Relaxed structures from a DFT study of interstitial B at the perfect 60° dislocation in Si (Fd-3m)

They can include metastable forms and reference structures, such as a clean host or a free molecule. Learned potentials proposed many of the starting structures, and made any amorphous part.

The defect in the dipole's cell (BSi576, charge +1), relaxed in r2SCAN:
577
Lattice="18.2425 -18.9558 -1.0481 21.6862 18.9558 0.6063 0 0 15.3992" pbc="T T T"
Si 23.83 -0.403 -0.203
Si 25.976 0.437 -0.226
Si 17.624 -2.757 -0.066
Si 19.839 -16.196 0.021
Si 22.121 -15.4 0.028
Si 20.044 -6.719 0.049
Si 22.254 -5.925 0.043
Si 15.475 -3.59 0.006
Si 22.095 -3.56 -0.043
Si 24.301 -2.743 -0.028
Si 15.504 -15.414 0.082
Si 15.649 -13.065 0.148
Si 22.281 -13.032 0.075
Si 24.552 -12.27 0.111
Si 17.854 -12.24 0.096
Si 17.893 -9.882 0.111
Si 24.593 -9.876 0.105
Si 20.103 -9.082 0.083
Si 26.836 -6.651 0.109
Si 15.641 -5.941 0.089
Si 29.083 -3.304 0.11
Si 11.295 -3.177 0.145
Si 13.544 -9.133 0.186
Si 26.848 -9.077 0.159
Si 13.499 -6.818 0.151
Si 29.088 -5.76 0.167
Si 31.524 -2.608 0.301
Si 10.891 -0.928 0.332
Si 11.344 -9.856 0.358
Si 9.125 -6.139 0.489
Si 38.832 -0.422 0.535
Si 32.273 -0.308 0.451
Si 34.536 0.429 0.54
Si 6.911 -6.783 0.615
Si 9.14 -3.854 0.591
Si 34.972 2.761 0.749
Si 4.99 -2.755 0.764
Si 33.032 6.799 0.906
Si 5.436 -0.418 0.975
Si 7.709 0.309 1.041
Si 1.172 0.416 0.986
Si 30.785 3.917 1.009
Si 29.064 0.912 1.128
Si 8.402 2.618 1.134
Si 30.81 6.19 1.053
Si 28.596 9.868 1.16
Si 28.641 3.161 1.335
Si 10.844 3.289 1.339
Si 10.842 5.742 1.291
Si 26.432 6.829 1.34
Si 13.085 9.06 1.302
Si 26.394 9.144 1.312
Si 15.373 12.286 1.333
Si 17.678 5.915 1.424
Si 24.295 5.936 1.395
Si 13.095 6.634 1.352
Si 19.889 6.714 1.427
Si 19.835 9.078 1.395
Si 15.335 9.881 1.351
Si 22.048 9.879 1.376
Si 22.093 12.239 1.394
Si 17.652 13.039 1.395
Si 24.3 13.068 1.351
Si 17.809 15.412 1.436
Si 24.454 15.419 1.42
Si 15.625 2.727 1.49
Si 22.303 2.749 1.536
Si 17.833 3.55 1.509
Si 24.452 3.582 1.474
Si 20.109 16.197 1.467
Si 13.973 -0.454 1.671
Si 20.534 -0.413 1.711
Si 27.192 -0.292 1.725
Si 16.112 0.39 1.655
Si 22.71 0.406 1.711
Si 18.749 -3.566 1.875
Si 25.535 -3.5 1.925
Si 14.373 -2.803 1.925
Si 20.932 -2.76 1.859
Si 16.534 -16.231 1.983
Si 18.769 -15.394 1.955
Si 18.936 -13.034 2.009
Si 21.174 -12.236 2
Si 21.22 -9.868 2.006
Si 16.797 -9.091 2.041
Si 23.457 -9.08 2.019
Si 16.734 -6.739 2.014
Si 23.414 -6.701 1.978
Si 18.918 -5.926 1.965
Si 25.648 -5.885 2.01
Si 27.776 -2.609 1.972
Si 14.583 -12.251 2.08
Si 14.613 -9.916 2.104
Si 27.973 -9.923 2.102
Si 30.224 -6.62 2.115
Si 12.433 -6.182 2.129
Si 12.361 -3.901 2.05
Si 32.511 -5.87 2.217
Si 32.632 -3.48 2.237
Si 10.235 -9.151 2.322
Si 34.981 -2.751 2.335
Si 31.183 0.726 2.26
Si 10.227 -6.853 2.377
Si 35.515 -0.424 2.456
Si 37.784 0.389 2.464
Si 5.867 -5.977 2.57
Si 8.122 -2.951 2.551
Si 5.939 -3.647 2.659
Si 33.964 3.63 2.688
Si 10.846 -0.896 2.777
Si 31.766 2.939 2.823
Si 34.063 5.959 2.794
Si 2.199 -0.399 2.913
Si 4.486 0.403 2.946
Si 8.568 -0.67 2.961
Si 4.959 2.741 3.001
Si 29.712 6.853 3.024
Si 7.304 3.464 3.062
Si 7.423 5.855 3.092
Si 29.695 9.149 3.068
Si 27.546 6.061 3.242
Si 9.711 6.598 3.192
Si 11.961 9.901 3.207
Si 25.308 9.938 3.233
Si 12.152 2.625 3.318
Si 14.288 5.878 3.297
Si 16.52 6.699 3.331
Si 23.194 6.728 3.321
Si 16.477 9.082 3.288
Si 23.137 9.083 3.297
Si 18.716 9.87 3.315
Si 18.763 12.241 3.321
Si 25.342 12.263 3.264
Si 21.007 13.033 3.327
Si 25.552 2.798 3.415
Si 14.398 3.495 3.378
Si 21.179 3.562 3.446
Si 27.632 3.737 3.351
Si 21.008 5.921 3.36
Si 21.18 15.395 3.385
Si 23.428 16.221 3.373
Si 12.69 0.307 3.501
Si 18.995 2.751 3.457
Si 17.217 -0.422 3.621
Si 19.38 0.403 3.608
Si 26.071 0.483 3.641
Si 23.908 -0.394 3.656
Si 22.099 -3.556 3.803
Si 17.628 -2.765 3.789
Si 24.313 -2.742 3.818
Si 19.825 -16.196 3.87
Si 15.474 -15.425 3.914
Si 22.108 -15.395 3.877
Si 22.274 -13.029 3.922
Si 17.844 -12.248 3.942
Si 20.1 -9.084 3.929
Si 20.044 -6.72 3.894
Si 15.637 -5.953 3.943
Si 22.257 -5.923 3.889
Si 15.483 -3.599 3.85
Si 29.071 -3.319 3.95
Si 11.218 -2.995 3.861
Si 15.635 -13.072 3.982
Si 24.547 -12.268 3.957
Si 17.888 -9.888 3.958
Si 24.591 -9.876 3.951
Si 26.846 -9.079 4.006
Si 26.832 -6.654 3.956
Si 29.083 -5.768 4.011
Si 13.544 -9.177 4.062
Si 13.509 -6.867 4.055
Si 31.495 -2.645 4.149
Si 11.339 -9.897 4.211
Si 32.065 -0.313 4.193
Si 9.133 -6.092 4.329
Si 34.404 0.416 4.335
Si 9.132 -3.795 4.417
Si 38.8 -0.426 4.381
Si 6.926 -6.771 4.471
Si 5.012 -2.751 4.627
Si 34.933 2.738 4.57
Si 1.133 0.42 4.827
Si 30.816 3.782 4.834
Si 33.021 6.752 4.755
Si 5.545 -0.427 4.863
Si 30.812 6.079 4.896
Si 7.886 0.288 4.978
Si 8.439 2.624 4.993
Si 28.609 9.871 5.029
Si 10.85 5.746 5.144
Si 26.429 6.861 5.139
Si 26.395 9.17 5.137
Si 10.861 3.297 5.197
Si 24.301 5.944 5.245
Si 13.099 6.635 5.201
Si 13.087 9.059 5.151
Si 19.831 9.08 5.246
Si 15.342 9.86 5.207
Si 22.045 9.88 5.227
Si 22.091 12.242 5.245
Si 15.389 12.252 5.195
Si 24.303 13.063 5.214
Si 15.612 2.725 5.336
Si 28.706 3.011 5.294
Si 24.462 3.59 5.338
Si 17.672 5.914 5.273
Si 19.885 6.713 5.279
Si 17.659 13.022 5.254
Si 17.827 15.389 5.303
Si 24.467 15.418 5.284
Si 20.111 16.189 5.323
Si 22.309 2.756 5.385
Si 17.826 3.545 5.357
Si 13.842 -0.502 5.494
Si 20.537 -0.414 5.542
Si 16.009 0.377 5.491
Si 22.699 0.41 5.526
Si 27.202 -0.344 5.623
Si 18.751 -3.572 5.726
Si 20.932 -2.761 5.705
Si 16.5 -16.23 5.828
Si 18.748 -15.401 5.804
Si 21.166 -12.242 5.85
Si 23.406 -6.71 5.827
Si 18.923 -5.93 5.814
Si 12.288 -3.737 5.813
Si 25.522 -3.518 5.775
Si 14.375 -2.81 5.763
Si 27.769 -2.654 5.823
Si 18.925 -13.041 5.858
Si 14.594 -12.275 5.932
Si 21.213 -9.875 5.856
Si 27.972 -9.922 5.95
Si 16.798 -9.095 5.891
Si 23.451 -9.089 5.868
Si 16.74 -6.74 5.863
Si 12.383 -6.063 5.944
Si 25.64 -5.899 5.86
Si 14.626 -9.949 5.963
Si 30.221 -6.624 5.963
Si 32.511 -5.888 6.061
Si 32.634 -3.503 6.071
Si 10.24 -9.143 6.158
Si 10.217 -6.84 6.214
Si 34.972 -2.754 6.181
Si 31.341 0.631 6.207
Si 35.435 -0.414 6.271
Si 37.736 0.39 6.301
Si 29.047 0.885 6.277
Si 5.878 -5.958 6.419
Si 8.182 -2.949 6.424
Si 5.979 -3.629 6.519
Si 34 3.62 6.541
Si 34.074 5.947 6.646
Si 2.18 -0.396 6.729
Si 4.447 0.415 6.747
Si 31.825 2.886 6.691
Si 4.96 2.746 6.837
Si 8.771 -0.727 6.919
Si 7.305 3.478 6.899
Si 7.421 5.864 6.935
Si 29.741 6.778 6.881
Si 29.721 9.098 6.919
Si 9.71 6.601 7.039
Si 27.603 3.904 7.135
Si 14.283 5.867 7.149
Si 27.508 6.18 7.069
Si 16.477 9.069 7.144
Si 23.139 9.086 7.146
Si 11.96 9.899 7.056
Si 25.324 9.91 7.093
Si 25.358 12.247 7.119
Si 12.153 2.592 7.177
Si 14.394 3.483 7.231
Si 21.013 5.919 7.209
Si 16.516 6.688 7.186
Si 23.198 6.732 7.171
Si 18.713 9.864 7.171
Si 18.762 12.234 7.181
Si 21.003 13.029 7.18
Si 21.174 15.389 7.238
Si 23.414 16.225 7.217
Si 18.995 2.75 7.304
Si 25.583 2.788 7.263
Si 21.18 3.557 7.295
Si 17.217 -0.418 7.439
Si 12.752 0.279 7.423
Si 19.392 0.402 7.443
Si 23.788 -0.41 7.492
Si 25.927 0.424 7.463
Si 17.622 -2.761 7.633
Si 19.836 -16.198 7.709
Si 22.118 -15.402 7.721
Si 20.039 -6.725 7.745
Si 22.249 -5.93 7.738
Si 15.472 -3.596 7.705
Si 22.087 -3.565 7.65
Si 24.291 -2.747 7.66
Si 15.474 -15.426 7.784
Si 15.635 -13.077 7.845
Si 22.278 -13.035 7.77
Si 24.55 -12.275 7.807
Si 17.843 -12.248 7.793
Si 17.886 -9.889 7.809
Si 24.59 -9.881 7.801
Si 20.097 -9.087 7.78
Si 13.494 -6.833 7.849
Si 26.828 -6.663 7.806
Si 15.636 -5.949 7.787
Si 29.066 -3.331 7.803
Si 11.295 -3.178 7.845
Si 13.536 -9.152 7.882
Si 26.845 -9.086 7.856
Si 29.08 -5.78 7.863
Si 31.512 -2.696 7.989
Si 10.893 -0.93 8.031
Si 11.335 -9.88 8.053
Si 32.19 -0.405 8.111
Si 9.124 -6.14 8.188
Si 38.817 -0.422 8.204
Si 34.46 0.406 8.244
Si 6.912 -6.788 8.311
Si 9.14 -3.854 8.29
Si 34.93 2.739 8.446
Si 4.988 -2.748 8.46
Si 33.029 6.769 8.594
Si 5.438 -0.413 8.671
Si 7.711 0.31 8.739
Si 1.163 0.415 8.67
Si 28.87 0.925 8.669
Si 30.869 3.672 8.734
Si 8.403 2.617 8.832
Si 30.856 6.004 8.777
Si 28.599 9.86 8.854
Si 10.844 3.287 9.037
Si 10.841 5.738 8.989
Si 13.094 6.628 9.049
Si 26.439 6.816 9.046
Si 13.084 9.051 8.999
Si 26.398 9.135 9.014
Si 15.384 12.249 9.048
Si 28.644 3.157 9.059
Si 17.676 5.915 9.125
Si 24.297 5.935 9.096
Si 19.887 6.713 9.127
Si 19.833 9.077 9.096
Si 15.339 9.856 9.059
Si 22.044 9.879 9.076
Si 22.091 12.239 9.094
Si 17.654 13.029 9.109
Si 24.298 13.067 9.051
Si 24.454 15.419 9.119
Si 15.623 2.726 9.188
Si 22.31 2.748 9.235
Si 17.83 3.549 9.207
Si 24.463 3.581 9.172
Si 17.811 15.403 9.164
Si 20.108 16.194 9.176
Si 13.974 -0.456 9.371
Si 20.532 -0.413 9.416
Si 27.112 -0.342 9.416
Si 16.113 0.389 9.356
Si 22.709 0.405 9.421
Si 18.777 -15.392 9.644
Si 18.749 -3.568 9.574
Si 25.507 -3.519 9.613
Si 14.373 -2.806 9.625
Si 20.932 -2.761 9.558
Si 16.544 -16.224 9.672
Si 18.938 -13.031 9.704
Si 21.175 -12.238 9.695
Si 21.216 -9.871 9.703
Si 16.793 -9.096 9.739
Si 23.452 -9.089 9.716
Si 16.732 -6.742 9.712
Si 23.403 -6.71 9.674
Si 18.917 -5.928 9.663
Si 25.633 -5.904 9.705
Si 12.361 -3.905 9.748
Si 27.741 -2.651 9.658
Si 14.577 -12.263 9.78
Si 14.606 -9.924 9.803
Si 27.966 -9.935 9.8
Si 30.209 -6.645 9.816
Si 12.432 -6.187 9.827
Si 32.505 -5.909 9.923
Si 32.604 -3.526 9.928
Si 30.835 0.447 9.858
Si 10.235 -9.16 10.016
Si 10.227 -6.859 10.073
Si 34.958 -2.747 10.056
Si 35.539 -0.418 10.128
Si 37.805 0.388 10.143
Si 8.122 -2.95 10.25
Si 5.863 -5.967 10.258
Si 5.937 -3.64 10.352
Si 33.936 3.613 10.393
Si 10.846 -0.897 10.476
Si 34.045 5.947 10.494
Si 2.196 -0.398 10.599
Si 4.483 0.403 10.639
Si 8.568 -0.669 10.66
Si 4.957 2.74 10.696
Si 31.782 2.668 10.733
Si 29.725 6.815 10.692
Si 29.702 9.121 10.745
Si 7.303 3.461 10.759
Si 7.419 5.85 10.79
Si 27.556 6.043 10.949
Si 9.708 6.59 10.89
Si 11.956 9.884 10.904
Si 25.307 9.935 10.93
Si 12.15 2.624 11.018
Si 14.286 5.876 10.997
Si 16.519 6.694 11.037
Si 23.191 6.727 11.019
Si 16.478 9.075 10.998
Si 23.135 9.083 10.994
Si 18.717 9.864 11.02
Si 18.766 12.234 11.029
Si 25.342 12.262 10.962
Si 21.009 13.031 11.029
Si 25.555 2.791 11.115
Si 14.397 3.494 11.078
Si 21.176 3.56 11.141
Si 27.644 3.716 11.085
Si 21.006 5.919 11.058
Si 21.186 15.392 11.086
Si 23.431 16.221 11.072
B 31.361 -0.849 11.216
Si 12.69 0.306 11.2
Si 18.993 2.75 11.154
Si 17.219 -0.422 11.324
Si 19.382 0.403 11.314
Si 23.92 -0.394 11.369
Si 26.089 0.483 11.362
Si 22.101 -3.552 11.503
Si 17.631 -2.764 11.49
Si 24.315 -2.743 11.52
Si 19.828 -16.196 11.563
Si 22.109 -15.399 11.574
Si 15.58 -15.325 11.612
Si 22.27 -13.036 11.621
Si 17.883 -12.207 11.64
Si 20.114 -9.068 11.628
Si 20.051 -6.708 11.593
Si 15.638 -5.952 11.643
Si 22.261 -5.918 11.589
Si 15.485 -3.598 11.55
Si 28.961 -3.446 11.632
Si 11.218 -2.997 11.558
Si 15.682 -12.999 11.687
Si 24.54 -12.28 11.656
Si 17.905 -9.859 11.658
Si 24.576 -9.894 11.651
Si 26.826 -9.111 11.706
Si 26.793 -6.703 11.655
Si 29.026 -5.849 11.711
Si 13.545 -9.175 11.762
Si 13.51 -6.866 11.754
Si 31.286 -2.729 11.756
Si 11.339 -9.893 11.909
Si 9.134 -6.094 12.025
Si 32.481 0.573 11.963
Si 9.133 -3.796 12.114
Si 38.817 -0.429 12.067
Si 34.774 0.62 12.08
Si 6.922 -6.761 12.151
Si 5.014 -2.751 12.325
Si 35.065 2.914 12.289
Si 1.143 0.42 12.518
Si 33.019 6.755 12.46
Si 5.539 -0.426 12.561
Si 30.785 3.811 12.571
Si 30.804 6.105 12.59
Si 7.882 0.288 12.677
Si 8.436 2.624 12.693
Si 28.602 9.884 12.694
Si 10.848 5.745 12.845
Si 26.428 6.856 12.836
Si 26.395 9.167 12.831
Si 10.859 3.296 12.897
Si 24.298 5.942 12.939
Si 13.098 6.633 12.903
Si 13.085 9.057 12.854
Si 19.834 9.076 12.946
Si 15.338 9.862 12.915
Si 22.047 9.879 12.926
Si 22.094 12.24 12.945
Si 15.383 12.256 12.909
Si 24.305 13.065 12.911
Si 15.612 2.726 13.036
Si 28.702 2.988 13.046
Si 24.448 3.587 13.029
Si 17.673 5.911 12.976
Si 19.885 6.71 12.979
Si 17.656 13.022 12.955
Si 17.828 15.39 13.003
Si 24.47 15.419 12.982
Si 20.114 16.188 13.02
Si 22.301 2.754 13.079
Si 17.826 3.543 13.058
Si 13.842 -0.501 13.194
Si 20.548 -0.412 13.247
Si 16.008 0.378 13.191
Si 22.712 0.41 13.237
Si 27.272 -0.335 13.341
Si 18.757 -3.567 13.428
Si 20.938 -2.759 13.409
Si 16.535 -16.216 13.531
Si 18.774 -15.393 13.505
Si 23.405 -6.708 13.53
Si 18.93 -5.923 13.516
Si 12.289 -3.734 13.512
Si 25.518 -3.518 13.483
Si 14.376 -2.808 13.462
Si 27.763 -2.665 13.53
Si 18.937 -13.031 13.56
Si 14.613 -12.246 13.64
Si 21.175 -12.238 13.552
Si 21.216 -9.87 13.557
Si 16.809 -9.08 13.593
Si 23.453 -9.088 13.569
Si 16.746 -6.729 13.565
Si 12.385 -6.059 13.643
Si 25.638 -5.902 13.563
Si 14.636 -9.925 13.667
Si 27.969 -9.923 13.652
Si 30.212 -6.621 13.664
Si 32.491 -5.824 13.746
Si 32.578 -3.405 13.727
Si 10.239 -9.138 13.857
Si 10.219 -6.836 13.913
Si 34.958 -2.72 13.851
Si 35.545 -0.405 14.013
Si 37.814 0.396 14.01
Si 31.428 0.826 14.012
Si 5.881 -5.962 14.114
Si 8.183 -2.95 14.123
Si 29.121 0.878 14.069
Si 5.98 -3.632 14.217
Si 34.027 3.675 14.267
Si 2.175 -0.394 14.431
Si 34.091 5.993 14.358
Si 4.444 0.412 14.451
Si 4.957 2.744 14.539
Si 31.816 3.074 14.47
Si 29.707 6.856 14.546
Si 8.768 -0.727 14.618
Si 7.303 3.477 14.601
Si 7.419 5.863 14.636
Si 29.7 9.155 14.594
Si 9.709 6.601 14.741
Si 27.558 3.897 14.847
Si 27.501 6.179 14.768
Si 16.477 9.071 14.847
Si 23.141 9.086 14.844
Si 11.959 9.901 14.759
Si 25.325 9.914 14.787
Si 25.36 12.25 14.816
Si 12.153 2.593 14.877
Si 14.395 3.484 14.932
Si 14.283 5.869 14.85
Si 21.014 5.919 14.908
Si 16.516 6.69 14.888
Si 23.199 6.732 14.868
Si 18.715 9.862 14.869
Si 18.765 12.232 14.878
Si 21.006 13.028 14.878
Si 21.178 15.389 14.935
Si 23.417 16.225 14.915
Si 18.995 2.75 15.003
Si 25.554 2.788 14.955
Si 21.178 3.558 14.993
Si 17.217 -0.416 15.138
Si 12.751 0.28 15.122
Si 19.392 0.403 15.141
